Relaxed structures: Fd-3m NdPt2(110) on Fm-3m Au(110)

3 cells of NdPt2(110) on 11 of Au(110), with [1-1-2] along [3-3-2]; the film is strained by +1.7% and +1.7% in the plane and −1.4% along its normal. The learned potential PET-MAD placed the film on the substrate, for up to three pairs of terminations. DFT then relaxed up to 6 Å on each side of the interface, with the rest of the substrate held and the rest of the film rigid, and the same atoms of each slab alone.

The interface (88 Au, 30 Nd and 60 Pt atoms), relaxed in r2SCAN+rVV10:
178
Lattice="-8.722 -4.1116 0 5.8147 -12.3348 0 0 0 38.4" pbc="T T F"
Au -1.447 -14.394 6.953
Au -4.355 -10.283 6.953
Au -1.448 -10.283 6.953
Au 1.46 -10.283 6.953
Au 4.367 -10.283 6.953
Au -7.262 -6.171 6.953
Au -4.355 -6.171 6.953
Au -1.448 -6.171 6.953
Au 1.46 -6.171 6.953
Au -4.355 -2.059 6.953
Au -1.448 -2.059 6.953
Au -2.903 -12.338 8.212
Au 0.004 -12.338 8.212
Au 2.912 -12.338 8.212
Au -5.81 -8.227 8.212
Au -2.903 -8.227 8.212
Au 0.004 -8.227 8.212
Au 2.912 -8.227 8.212
Au -8.717 -4.115 8.212
Au -5.81 -4.115 8.212
Au -2.903 -4.115 8.212
Au 0.004 -4.115 8.212
Au -1.45 -14.392 9.796
Au -4.357 -10.28 9.796
Au -1.45 -10.28 9.796
Au 1.458 -10.28 9.796
Au 4.365 -10.28 9.796
Au -7.264 -6.169 9.796
Au -4.357 -6.169 9.796
Au -1.45 -6.169 9.796
Au 1.458 -6.169 9.796
Au -4.357 -2.057 9.796
Au -1.45 -2.057 9.796
Au -2.906 -12.334 11.21
Au 0.001 -12.334 11.21
Au 2.909 -12.334 11.21
Au -5.813 -8.223 11.21
Au -2.906 -8.223 11.21
Au 0.001 -8.223 11.21
Au 2.909 -8.223 11.21
Au -8.72 -4.111 11.21
Au -5.813 -4.111 11.21
Au -2.906 -4.111 11.21
Au 0.002 -4.111 11.21
Au -4.377 -10.3 12.641
Au -4.369 -6.149 12.65
Au -4.335 -2.076 12.634
Au -1.433 -14.391 12.654
Au -1.428 -10.261 12.693
Au 1.463 -10.27 12.701
Au 4.324 -10.263 12.665
Au -7.248 -6.169 12.697
Au -1.448 -6.159 12.726
Au 1.43 -6.173 12.692
Au -1.445 -2.072 12.679
Au -2.924 -12.369 14.046
Au 5.806 -12.327 13.998
Au 0.118 -12.388 14.058
Au -5.802 -8.241 14.104
Au -2.913 -8.213 14.061
Au -2.918 -4.12 14.109
Au 0.081 -4.071 14.122
Au 2.95 -12.347 14.18
Au -0.057 -8.198 14.19
Au 2.862 -8.163 14.166
Au -5.879 -4.156 14.198
Au -1.403 -14.342 15.516
Au -4.232 -10.252 15.521
Au -4.384 -6.122 15.515
Au -4.301 -2.204 15.513
Au -1.331 -10.645 15.592
Au 4.245 -10.256 15.594
Au -1.361 -2.212 15.629
Au 1.492 -10.106 15.664
Au 1.328 -6.21 15.671
Au -7.218 -6.234 15.84
Au -1.399 -5.67 15.829
Au -1.668 -8.191 16.599
Au 5.724 -12.326 16.735
Au 0.633 -12.459 16.937
Au -5.782 -8.413 16.925
Au -2.929 -12.483 17.016
Au 2.959 -7.947 17.126
Nd -3.03 -3.899 17.603
Au 3.299 -13.246 17.792
Au 0.194 -4.388 17.801
Au -6.548 -3.148 17.865
Au -0.076 -9.916 18
Au -3.558 -6.782 17.98
Nd -3.455 -9.857 18.478
Nd 4.433 -10.468 18.75
Nd -0.638 -6.949 19.207
Nd 0.371 -1.68 19.187
Pt 2.494 -6.187 19.322
Pt 1.258 -14.376 19.391
Nd -1.263 -12.602 19.381
Pt 1.703 -11.626 19.451
Pt 2.032 -8.873 19.527
Pt -5.674 -7.559 19.532
Pt -5.133 -4.892 19.482
Pt -4.354 -11.983 20.511
Pt -1 -15.428 20.589
Pt 3.487 -13.325 20.577
Pt -3.343 -6.604 20.639
Pt 0.831 -4.474 20.576
Pt -0.082 -10 20.691
Nd -3.562 -3.682 21.646
Nd -4.754 -9.119 21.824
Pt -2.696 -13.732 21.892
Pt 5.615 -12.355 21.945
Nd 2.97 -10.481 21.944
Nd 0.592 -12.961 22.047
Pt -2.211 -10.997 21.97
Pt -1.669 -8.266 21.998
Nd 1.447 -7.356 21.975
Nd -6.262 -5.971 22.03
Pt -1.178 -5.543 22.022
Pt -0.68 -2.75 21.992
Pt -0.975 -15.403 23.283
Pt 3.424 -13.374 23.281
Pt -4.366 -12.038 23.272
Pt -0.023 -10 23.319
Pt -3.386 -6.551 23.308
Pt 1.016 -4.468 23.26
Pt 1.209 -14.415 24.617
Nd -1.472 -12.531 24.62
Pt 1.699 -11.675 24.618
Nd 4.863 -10.822 24.617
Nd -2.89 -9.451 24.617
Pt 2.178 -8.933 24.617
Pt -5.575 -7.563 24.617
Nd -0.503 -7.048 24.62
Pt 2.668 -6.193 24.618
Pt -5.085 -4.822 24.618
Nd -1.921 -3.969 24.617
Nd 0.466 -1.566 24.62
Pt -0.971 -15.446 25.965
Pt 3.391 -13.393 25.966
Pt -4.362 -12.022 25.966
Pt -0.002 -9.963 25.965
Pt -3.393 -6.54 25.966
Pt 0.967 -4.481 25.965
Pt -2.667 -13.731 27.331
Pt 5.574 -12.361 27.329
Pt -2.179 -10.991 27.329
Pt -1.698 -8.249 27.331
Pt -1.21 -5.508 27.329
Pt -0.729 -2.767 27.331
Nd 0.406 -12.858 27.389
Nd 2.98 -10.488 27.391
Nd -4.773 -9.117 27.391
Nd 1.375 -7.376 27.389
Nd -6.378 -6.006 27.389
Nd -3.804 -3.635 27.391
Pt -0.993 -15.442 28.633
Pt 3.414 -13.394 28.634
Pt -4.339 -12.023 28.634
Pt -0.024 -9.96 28.633
Pt -3.37 -6.541 28.634
Pt 0.945 -4.477 28.633
Pt 1.208 -14.412 29.93
Pt 1.692 -11.672 29.931
Pt 2.177 -8.93 29.93
Pt -5.576 -7.559 29.93
Pt 2.661 -6.19 29.931
Pt -5.092 -4.82 29.931
Nd -1.244 -12.56 30.678
Nd 4.616 -10.768 30.686
Nd -3.137 -9.397 30.686
Nd -0.275 -7.078 30.678
Nd -2.168 -3.915 30.686
Nd 0.694 -1.596 30.678
Pt -1.202 -15.393 31.22
Pt -4.146 -12.044 31.22
Pt -0.233 -9.911 31.22
Pt -3.177 -6.562 31.22
Pt 0.737 -4.429 31.22
Pt -2.208 -1.08 31.22

The strained slab of Fd-3m NdPt2(110) alone (30 Nd and 60 Pt atoms), relaxed in r2SCAN+rVV10:
90
Lattice="-8.722 -4.1116 0 5.8147 -12.3348 0 0 0 25.6" pbc="T T F"
Nd -1.269 -12.559 6.97
Nd 4.699 -10.8 6.969
Nd -3.054 -9.429 6.969
Nd -0.3 -7.077 6.97
Nd -2.085 -3.947 6.969
Nd 0.669 -1.595 6.97
Pt 1.23 -14.42 7.302
Pt 1.716 -11.679 7.296
Pt 2.199 -8.938 7.302
Pt -5.554 -7.567 7.302
Pt 2.685 -6.197 7.296
Pt -5.068 -4.827 7.296
Pt -1.157 -15.417 8.027
Pt -4.135 -12.056 8.027
Pt -0.188 -9.935 8.027
Pt -3.166 -6.573 8.027
Pt 0.781 -4.453 8.027
Pt -2.197 -1.091 8.027
Pt -2.646 -13.737 9.56
Pt 5.592 -12.367 9.575
Pt -2.161 -10.996 9.575
Pt -1.677 -8.255 9.56
Pt -1.192 -5.514 9.575
Pt -0.708 -2.773 9.56
Nd 0.509 -12.881 9.696
Nd 2.921 -10.48 9.696
Nd -4.832 -9.109 9.696
Nd 1.478 -7.399 9.696
Nd -6.275 -6.028 9.696
Nd -3.863 -3.627 9.696
Pt -0.956 -15.443 10.887
Pt 3.417 -13.402 10.887
Pt -4.336 -12.031 10.887
Pt 0.013 -9.961 10.887
Pt -3.366 -6.549 10.887
Pt 0.982 -4.479 10.887
Pt 1.229 -14.42 12.254
Nd -1.452 -12.535 12.257
Pt 1.719 -11.679 12.255
Nd 4.883 -10.826 12.254
Nd -2.87 -9.456 12.254
Pt 2.198 -8.938 12.254
Pt -5.555 -7.567 12.254
Nd -0.483 -7.053 12.257
Pt 2.688 -6.197 12.255
Pt -5.065 -4.827 12.255
Nd -1.901 -3.974 12.254
Nd 0.486 -1.571 12.257
Pt -0.951 -15.45 13.602
Pt 3.411 -13.397 13.603
Pt -4.342 -12.027 13.603
Pt 0.018 -9.968 13.602
Pt -3.373 -6.545 13.603
Pt 0.987 -4.486 13.602
Pt -2.647 -13.736 14.967
Nd 0.426 -12.863 15.026
Pt 5.594 -12.365 14.966
Pt -2.159 -10.995 14.966
Nd 2.999 -10.492 15.028
Nd -4.753 -9.121 15.028
Pt -1.678 -8.254 14.967
Nd 1.395 -7.381 15.026
Nd -6.358 -6.01 15.026
Pt -1.19 -5.513 14.966
Nd -3.784 -3.639 15.028
Pt -0.709 -2.772 14.967
Pt -0.973 -15.446 16.27
Pt 3.434 -13.398 16.271
Pt -4.319 -12.027 16.271
Pt -0.004 -9.964 16.27
Pt -3.35 -6.545 16.271
Pt 0.965 -4.482 16.27
Pt 1.228 -14.417 17.567
Pt 1.712 -11.677 17.568
Pt 2.197 -8.934 17.567
Pt -5.556 -7.564 17.567
Pt 2.681 -6.194 17.568
Pt -5.072 -4.824 17.568
Nd -1.224 -12.564 18.315
Nd 4.636 -10.772 18.323
Nd -3.117 -9.401 18.323
Nd -0.255 -7.082 18.315
Nd -2.148 -3.919 18.323
Nd 0.714 -1.6 18.315
Pt -1.182 -15.398 18.857
Pt -4.126 -12.049 18.857
Pt -0.213 -9.916 18.857
Pt -3.157 -6.567 18.857
Pt 0.757 -4.434 18.857
Pt -2.188 -1.085 18.857

The interface (88 Au, 30 Nd and 60 Pt atoms), relaxed in r2SCAN+rVV10:
178
Lattice="-8.722 -4.1116 0 5.8147 -12.3348 0 0 0 38.4" pbc="T T F"
Au -1.447 -14.394 6.878
Au -4.355 -10.283 6.878
Au -1.448 -10.283 6.878
Au 1.46 -10.283 6.878
Au 4.367 -10.283 6.878
Au -7.262 -6.171 6.878
Au -4.355 -6.171 6.878
Au -1.448 -6.171 6.878
Au 1.46 -6.171 6.878
Au -4.355 -2.059 6.878
Au -1.448 -2.059 6.878
Au -2.903 -12.338 8.136
Au 0.004 -12.338 8.136
Au 2.912 -12.338 8.136
Au -5.81 -8.227 8.136
Au -2.903 -8.227 8.136
Au 0.004 -8.227 8.136
Au 2.912 -8.227 8.136
Au -8.717 -4.115 8.136
Au -5.81 -4.115 8.136
Au -2.903 -4.115 8.136
Au 0.004 -4.115 8.136
Au -1.45 -14.392 9.72
Au -4.357 -10.28 9.72
Au -1.45 -10.28 9.72
Au 1.458 -10.28 9.72
Au 4.365 -10.28 9.72
Au -7.264 -6.169 9.72
Au -4.357 -6.169 9.72
Au -1.45 -6.169 9.72
Au 1.458 -6.169 9.72
Au -4.357 -2.057 9.72
Au -1.45 -2.057 9.72
Au -2.906 -12.334 11.135
Au 0.001 -12.334 11.135
Au 2.909 -12.334 11.135
Au -5.813 -8.223 11.135
Au -2.906 -8.223 11.135
Au 0.001 -8.223 11.135
Au 2.909 -8.223 11.135
Au -8.72 -4.111 11.135
Au -5.813 -4.111 11.135
Au -2.906 -4.111 11.135
Au 0.002 -4.111 11.135
Au -1.457 -14.397 12.538
Au 1.466 -6.156 12.521
Au 1.497 -10.313 12.615
Au -1.475 -10.242 12.587
Au -7.285 -6.158 12.601
Au -4.344 -6.185 12.623
Au -1.451 -6.169 12.581
Au -4.348 -2.056 12.575
Au -1.467 -2.041 12.631
Au 4.42 -10.324 12.653
Au -4.415 -10.233 12.671
Au 0.046 -8.266 13.94
Au -0.007 -12.302 13.955
Au -2.977 -12.172 14.03
Au -2.901 -4.157 14.046
Au -5.81 -4.147 13.967
Au 0.011 -4.089 14.003
Au 2.957 -12.35 14.106
Au 3.01 -8.423 14.092
Au -2.908 -8.183 14.091
Au -5.838 -8.116 14.073
Au -0.008 -0.057 14.111
Au 1.711 -6.354 15.249
Au -1.709 -14.207 15.291
Au -1.378 -6.147 15.434
Au -4.317 -2.118 15.386
Au -1.48 -10.247 15.489
Au 1.601 -10.382 15.604
Au -7.249 -6.085 15.642
Au -1.323 -2.16 15.7
Au -4.463 -6.283 15.797
Au -4.494 -9.68 15.954
Au 4.553 -10.827 16.146
Au -4.224 -12.292 16.626
Au -0.061 -12.494 16.734
Au 0.221 -8.186 16.725
Au 0.694 -4.293 16.736
Au -6.2 -3.84 16.697
Au -2.938 -4.191 16.855
Au 2.821 -12.591 17.103
Au -2.625 -8.124 17.149
Au -0.081 -0.696 17.849
Au -2.008 -11.059 18.047
Pt -5.531 -7.7 18.004
Pt 2.227 -9.445 18.095
Au -1.018 -5.905 18.168
Pt -4.58 -2.302 18.2
Nd 2.381 -6.46 18.286
Nd -2.079 -14.192 18.419
Nd -5.797 -4.976 19.322
Nd 0.846 -11.897 19.445
Pt -4.255 -12.377 19.515
Pt 3.97 -11.025 19.49
Pt -3.772 -9.541 19.512
Nd -0.514 -8.652 19.523
Nd 0.331 -3.356 19.461
Pt -3.312 -6.851 19.572
Pt -2.835 -4.103 19.599
Pt -2.288 -1.39 19.578
Pt 0.035 -0.351 20.632
Pt -5.577 -7.895 20.701
Pt -2.035 -11.286 20.762
Pt 2.261 -9.278 20.762
Pt -4.483 -2.364 20.84
Pt -1.123 -5.826 20.868
Nd -3.342 -13.884 21.94
Nd -5.166 -10.807 21.916
Nd 2.857 -12.098 22.114
Nd -2.649 -8.462 22.114
Pt -7.147 -6.166 22.128
Nd -4 -5.333 22.143
Pt -6.614 -3.44 22.129
Nd -1.613 -2.876 22.146
Pt -0.366 -13.026 22.152
Pt 0.114 -10.286 22.163
Pt 0.582 -7.541 22.171
Pt 1.039 -4.785 22.173
Pt 2.327 -9.257 23.432
Pt -5.445 -7.891 23.408
Pt -0.136 -0.324 23.402
Pt -2.087 -11.313 23.463
Pt -1.089 -5.852 23.519
Pt -4.485 -2.373 23.469
Nd -1.563 -14.222 24.775
Pt -4.248 -12.333 24.775
Nd 0.824 -11.819 24.779
Pt 3.995 -10.963 24.776
Pt -3.758 -9.593 24.776
Nd -0.594 -8.74 24.775
Pt -3.279 -6.851 24.775
Nd 1.793 -6.337 24.779
Nd -5.96 -4.966 24.779
Pt -2.789 -4.111 24.776
Nd 0.375 -3.258 24.775
Pt -2.31 -1.369 24.775
Pt 2.257 -9.246 26.097
Pt -5.495 -7.875 26.097
Pt -4.526 -2.393 26.097
Pt -2.07 -11.308 26.198
Pt -1.101 -5.826 26.198
Pt -0.132 -0.344 26.198
Nd 2.751 -12.155 27.437
Nd -5.002 -10.785 27.437
Nd -4.033 -5.303 27.437
Nd -3.44 -13.889 27.461
Pt -0.38 -13.015 27.545
Pt 0.108 -10.28 27.541
Nd -2.471 -8.407 27.461
Pt 0.59 -7.533 27.545
Pt -7.163 -6.162 27.545
Pt 1.077 -4.798 27.541
Pt -6.675 -3.427 27.541
Nd -1.502 -2.925 27.461
Pt 2.296 -9.252 28.771
Pt -5.457 -7.882 28.771
Pt -4.488 -2.399 28.771
Pt -1.762 -11.355 29.215
Pt -0.793 -5.873 29.215
Pt 0.177 -0.391 29.215
Pt -4.199 -12.318 29.921
Pt 4.037 -10.984 29.922
Pt -3.716 -9.614 29.922
Pt -3.23 -6.836 29.921
Pt -2.747 -4.132 29.922
Pt -2.26 -1.354 29.921
Nd -1.821 -14.165 30.516
Nd 1.072 -11.847 30.529
Nd -0.852 -8.683 30.516
Nd 2.042 -6.365 30.529
Nd -5.711 -4.995 30.529
Nd 0.118 -3.201 30.516
Pt 1.892 -9.165 31.345
Pt -5.861 -7.795 31.345
Pt -4.891 -2.313 31.345

The strained slab of Fd-3m NdPt2(110) alone (30 Nd and 60 Pt atoms), relaxed in r2SCAN+rVV10:
90
Lattice="-8.722 -4.1116 0 5.8147 -12.3348 0 0 0 26.88" pbc="T T F"
Pt 1.887 -9.189 7.178
Pt -5.867 -7.799 7.177
Pt -4.912 -2.325 7.175
Nd 1.048 -11.862 8.2
Nd 2.033 -6.375 8.189
Nd -5.731 -5.002 8.206
Nd -1.662 -14.21 8.278
Nd -0.678 -8.725 8.285
Nd 0.288 -3.246 8.286
Pt -4.194 -12.331 8.634
Pt 4.04 -10.996 8.637
Pt -3.703 -9.628 8.639
Pt -3.227 -6.848 8.636
Pt -2.736 -4.145 8.641
Pt -2.256 -1.367 8.637
Pt -1.795 -11.36 9.406
Pt -0.829 -5.878 9.411
Pt 0.137 -0.391 9.413
Pt 2.308 -9.262 9.733
Pt -5.444 -7.904 9.732
Pt -4.475 -2.413 9.732
Pt -0.332 -13.019 11.006
Pt 0.136 -10.279 11.013
Pt 0.638 -7.534 11.01
Pt -7.11 -6.163 11
Pt 1.1 -4.793 11.018
Pt -6.648 -3.424 11.016
Nd -3.481 -13.886 11.077
Nd 2.794 -12.168 11.08
Nd -4.958 -10.797 11.078
Nd -2.513 -8.403 11.078
Nd -3.985 -5.314 11.081
Nd -1.542 -2.918 11.078
Pt -2.064 -11.318 12.315
Pt -1.096 -5.836 12.317
Pt -0.123 -0.356 12.318
Pt 2.309 -9.251 12.366
Pt -5.444 -7.88 12.366
Pt -4.474 -2.398 12.365
Nd -1.546 -14.227 13.695
Pt -4.231 -12.338 13.695
Nd 0.841 -11.824 13.698
Pt 4.012 -10.968 13.695
Pt -3.741 -9.598 13.695
Nd -0.577 -8.745 13.695
Pt -3.262 -6.856 13.695
Nd 1.81 -6.341 13.698
Nd -5.943 -4.971 13.698
Pt -2.772 -4.115 13.695
Nd 0.392 -3.262 13.695
Pt -2.293 -1.374 13.695
Pt 2.274 -9.25 15.016
Pt -5.479 -7.88 15.016
Pt -4.51 -2.398 15.016
Pt -2.053 -11.313 15.117
Pt -1.084 -5.831 15.117
Pt -0.115 -0.349 15.117
Nd -3.423 -13.894 16.38
Nd 2.768 -12.16 16.356
Nd -4.985 -10.789 16.356
Nd -2.454 -8.412 16.38
Nd -4.016 -5.307 16.356
Nd -1.485 -2.929 16.38
Pt -0.363 -13.02 16.464
Pt 0.125 -10.284 16.46
Pt 0.606 -7.537 16.464
Pt -7.147 -6.167 16.464
Pt 1.094 -4.802 16.46
Pt -6.659 -3.432 16.46
Pt 2.313 -9.257 17.69
Pt -5.44 -7.886 17.69
Pt -4.471 -2.404 17.69
Pt -1.745 -11.36 18.135
Pt -0.776 -5.878 18.135
Pt -8.529 -4.507 18.135
Pt -4.182 -12.323 18.84
Pt 4.054 -10.989 18.841
Pt -3.699 -9.618 18.841
Pt -3.213 -6.841 18.84
Pt -2.73 -4.136 18.841
Pt -2.244 -1.359 18.84
Nd -1.804 -14.17 19.435
Nd 1.089 -11.852 19.449
Nd -0.835 -8.688 19.435
Nd 2.058 -6.37 19.449
Nd -5.695 -4.999 19.449
Nd 0.134 -3.206 19.435
Pt 1.909 -9.17 20.264
Pt -5.844 -7.8 20.264
Pt -4.875 -2.317 20.264

The interface (88 Au, 30 Nd and 60 Pt atoms), relaxed in r2SCAN+rVV10:
178
Lattice="-8.722 -4.1116 0 5.8147 -12.3348 0 0 0 38.4" pbc="T T F"
Au -1.447 -14.394 7.188
Au -4.355 -10.283 7.188
Au -1.448 -10.283 7.188
Au 1.46 -10.283 7.188
Au 4.367 -10.283 7.188
Au -7.262 -6.171 7.188
Au -4.355 -6.171 7.188
Au -1.448 -6.171 7.188
Au 1.46 -6.171 7.188
Au -4.355 -2.059 7.188
Au -1.448 -2.059 7.188
Au -2.903 -12.338 8.447
Au 0.004 -12.338 8.447
Au 2.912 -12.338 8.447
Au -5.81 -8.227 8.447
Au -2.903 -8.227 8.447
Au 0.004 -8.227 8.447
Au 2.912 -8.227 8.447
Au -8.717 -4.115 8.447
Au -5.81 -4.115 8.447
Au -2.903 -4.115 8.447
Au 0.004 -4.115 8.447
Au -1.45 -14.392 10.03
Au -4.357 -10.28 10.03
Au -1.45 -10.28 10.03
Au 1.458 -10.28 10.03
Au 4.365 -10.28 10.03
Au -7.264 -6.169 10.03
Au -4.357 -6.169 10.03
Au -1.45 -6.169 10.03
Au 1.458 -6.169 10.03
Au -4.357 -2.057 10.03
Au -1.45 -2.057 10.03
Au -2.906 -12.334 11.445
Au 0.001 -12.334 11.445
Au 2.909 -12.334 11.445
Au -5.813 -8.223 11.445
Au -2.906 -8.223 11.445
Au 0.001 -8.223 11.445
Au 2.909 -8.223 11.445
Au -8.72 -4.111 11.445
Au -5.813 -4.111 11.445
Au -2.906 -4.111 11.445
Au 0.002 -4.111 11.445
Au -1.436 -14.357 12.901
Au -4.402 -10.293 12.857
Au -1.443 -10.26 12.914
Au 1.488 -10.282 12.874
Au 4.429 -10.344 12.904
Au -7.287 -6.19 12.912
Au -1.523 -6.199 12.89
Au 1.393 -6.212 12.925
Au -4.453 -6.104 12.903
Au -1.474 -2.082 12.942
Au 1.442 -14.325 12.965
Au 3.045 -8.286 14.238
Au -3.172 -8.208 14.217
Au -2.805 -12.277 14.325
Au -0.034 -8.259 14.334
Au -0.162 -4.223 14.313
Au -2.998 -4.07 14.341
Au 2.987 -12.396 14.371
Au 0.091 -12.164 14.427
Au -6.009 -8.308 14.361
Au -5.865 -3.938 14.398
Au 0.057 -0.166 14.399
Au 4.742 -10.406 15.726
Au 1.703 -10.149 15.716
Au -1.792 -6.454 15.747
Au -4.823 -6.064 15.724
Au -1.29 -14.167 15.799
Au -4.446 -10.341 15.768
Au -1.735 -9.918 15.828
Au 1.558 -6.547 15.852
Au -7.515 -6.41 15.851
Au 1.46 -14.11 16.14
Au -1.56 -2.277 16.179
Au -3.676 -8.046 17.134
Au -0.162 -4.846 17.066
Au -3.31 -4.324 17.145
Au 3.187 -12.095 17.211
Au 3.466 -8.525 17.176
Au -2.567 -12.207 17.278
Au -0.028 -11.366 17.346
Au 0.037 -8.345 17.325
Au -6.322 -8.42 17.351
Au 0.14 -0.403 17.431
Au -6.024 -3.606 17.498
Pt -5.317 -6.043 18.633
Pt -3.563 -14.518 18.67
Pt -2.191 -9.632 18.69
Pt 2.062 -6.859 18.703
Pt 1.256 -13.16 18.785
Pt -1.404 -3.373 18.814
Nd -2.085 -6.429 18.994
Nd 2.135 -10.113 19.322
Nd 4.076 -13.091 19.929
Nd -3.859 -11.876 19.942
Nd -4.976 -8.637 19.974
Pt -7.34 -4.129 19.996
Nd -4.174 -3.458 19.959
Pt -1.085 -13.755 20.123
Pt -0.06 -8.259 20.143
Pt 0.932 -2.72 20.12
Pt -0.556 -11.076 20.208
Pt 0.423 -5.386 20.166
Pt -3.285 -14.767 21.344
Pt -2.293 -9.267 21.345
Pt 2.138 -7.2 21.346
Pt -5.601 -5.832 21.343
Pt 1.183 -12.775 21.375
Pt -1.328 -3.725 21.393
Nd 0.728 -9.79 22.642
Nd -0.954 -6.674 22.558
Nd -6.171 -2.916 22.639
Nd 0.199 -1.227 22.649
Nd -1.785 -12.176 22.681
Pt 3.311 -11.678 22.734
Pt -4.439 -10.304 22.736
Pt 3.787 -8.943 22.718
Pt -3.969 -7.549 22.748
Nd 1.603 -4.326 22.687
Pt -3.487 -4.801 22.758
Pt -2.982 -2.072 22.777
Pt -3.233 -14.756 24.026
Pt 1.127 -12.697 24.026
Pt -2.264 -9.274 24.026
Pt 2.096 -7.215 24.026
Pt -5.657 -5.844 24.026
Pt -1.295 -3.792 24.026
Pt -1.054 -13.722 25.376
Nd -3.735 -11.838 25.379
Pt -0.564 -10.982 25.377
Nd 2.6 -10.129 25.376
Nd -5.153 -8.758 25.376
Pt -0.085 -8.24 25.376
Nd -2.766 -6.356 25.379
Pt 0.405 -5.5 25.377
Pt -7.348 -4.129 25.377
Nd -4.184 -3.276 25.376
Pt 0.884 -2.758 25.376
Nd -1.796 -0.873 25.379
Pt -3.256 -14.749 26.764
Pt 1.155 -12.701 26.76
Pt -2.287 -9.266 26.764
Pt 2.124 -7.219 26.76
Pt -5.629 -5.849 26.76
Pt -1.318 -3.784 26.764
Nd -1.809 -12.173 27.984
Nd 0.676 -9.786 27.987
Nd -0.84 -6.691 27.984
Nd 1.645 -4.304 27.987
Nd -6.108 -2.933 27.987
Nd 0.129 -1.209 27.984
Pt 3.311 -11.668 28.149
Pt -4.442 -10.297 28.149
Pt 3.791 -8.926 28.15
Pt -3.962 -7.555 28.15
Pt -3.473 -4.815 28.149
Pt -2.993 -2.073 28.15
Pt -3.502 -14.7 29.772
Pt 1.389 -12.738 29.764
Pt -2.533 -9.218 29.772
Pt 2.358 -7.256 29.764
Pt -5.395 -5.886 29.764
Pt -1.564 -3.735 29.772
Pt -1.055 -13.718 30.41
Pt -0.568 -10.977 30.41
Pt -0.086 -8.236 30.41
Pt 0.401 -5.495 30.41
Pt -7.352 -4.124 30.41
Pt 0.883 -2.754 30.41
Nd -3.532 -11.859 30.884
Nd 2.384 -10.081 30.889
Nd -5.369 -8.711 30.889
Nd -2.563 -6.377 30.884
Nd -4.4 -3.229 30.889
Nd -1.594 -0.894 30.884

The strained slab of Fd-3m NdPt2(110) alone (30 Nd and 60 Pt atoms), relaxed in r2SCAN+rVV10:
90
Lattice="-8.722 -4.1116 0 5.8147 -12.3348 0 0 0 25.6" pbc="T T F"
Pt -3.696 -14.719 6.988
Pt 1.248 -12.767 6.956
Pt -2.727 -9.236 6.988
Pt 2.219 -7.286 6.957
Pt -5.536 -5.917 6.956
Pt -1.759 -3.755 6.989
Nd -4.494 -3.271 7.845
Nd 2.293 -10.123 7.852
Nd -5.46 -8.754 7.853
Nd -3.764 -11.883 7.957
Nd -2.797 -6.399 7.959
Nd -1.829 -0.919 7.959
Pt -1.186 -13.749 8.314
Pt -0.695 -11.015 8.318
Pt -0.217 -8.267 8.315
Pt 0.274 -5.533 8.318
Pt -7.48 -4.162 8.318
Pt 0.753 -2.785 8.315
Pt -3.365 -14.792 9.54
Pt 1.034 -12.732 9.525
Pt -2.396 -9.311 9.54
Pt 2.003 -7.249 9.525
Pt -5.75 -5.877 9.525
Pt -1.426 -3.828 9.541
Pt 3.202 -11.706 10.844
Pt -4.551 -10.336 10.845
Nd 0.559 -9.823 10.845
Pt 3.687 -8.966 10.838
Pt -4.066 -7.596 10.838
Pt -3.581 -4.854 10.845
Nd 1.528 -4.34 10.845
Nd -6.224 -2.97 10.844
Pt -3.097 -2.114 10.838
Nd -1.898 -12.219 10.854
Nd -0.929 -6.737 10.854
Nd 0.041 -1.254 10.854
Pt -3.333 -14.794 12.181
Pt 1.028 -12.735 12.18
Pt -2.364 -9.312 12.181
Pt 1.997 -7.253 12.18
Pt -5.756 -5.882 12.18
Pt -1.394 -3.829 12.181
Pt -1.154 -13.76 13.531
Nd -3.835 -11.876 13.534
Pt -0.664 -11.02 13.532
Nd 2.5 -10.167 13.531
Nd -5.253 -8.796 13.531
Pt -0.185 -8.278 13.531
Nd -2.865 -6.394 13.534
Pt 0.305 -5.538 13.532
Pt -7.448 -4.167 13.532
Nd -4.283 -3.314 13.531
Pt 0.784 -2.796 13.531
Nd -1.896 -0.911 13.534
Pt -3.356 -14.787 14.919
Pt 1.055 -12.739 14.915
Pt -2.387 -9.304 14.919
Pt 2.024 -7.257 14.915
Pt -5.729 -5.887 14.915
Pt -1.418 -3.822 14.919
Nd -1.909 -12.211 16.139
Nd 0.576 -9.824 16.141
Nd -0.94 -6.729 16.139
Nd 1.545 -4.342 16.141
Nd -6.208 -2.971 16.141
Nd 0.03 -1.247 16.139
Pt 3.211 -11.706 16.303
Pt -4.542 -10.335 16.303
Pt 3.691 -8.964 16.304
Pt -4.062 -7.593 16.304
Pt -3.573 -4.853 16.303
Pt -3.093 -2.111 16.304
Pt -3.602 -14.738 17.927
Pt 1.289 -12.776 17.919
Pt -2.633 -9.256 17.927
Pt 2.258 -7.294 17.919
Pt -5.495 -5.924 17.919
Pt -1.663 -3.773 17.927
Pt -1.155 -13.756 18.565
Pt -0.668 -11.015 18.565
Pt -0.185 -8.274 18.565
Pt 0.301 -5.533 18.565
Pt -7.452 -4.162 18.565
Pt 0.784 -2.792 18.565
Nd -3.632 -11.897 19.038
Nd 2.284 -10.119 19.044
Nd -5.469 -8.749 19.044
Nd -2.663 -6.415 19.038
Nd -4.5 -3.267 19.044
Nd -1.694 -0.932 19.038
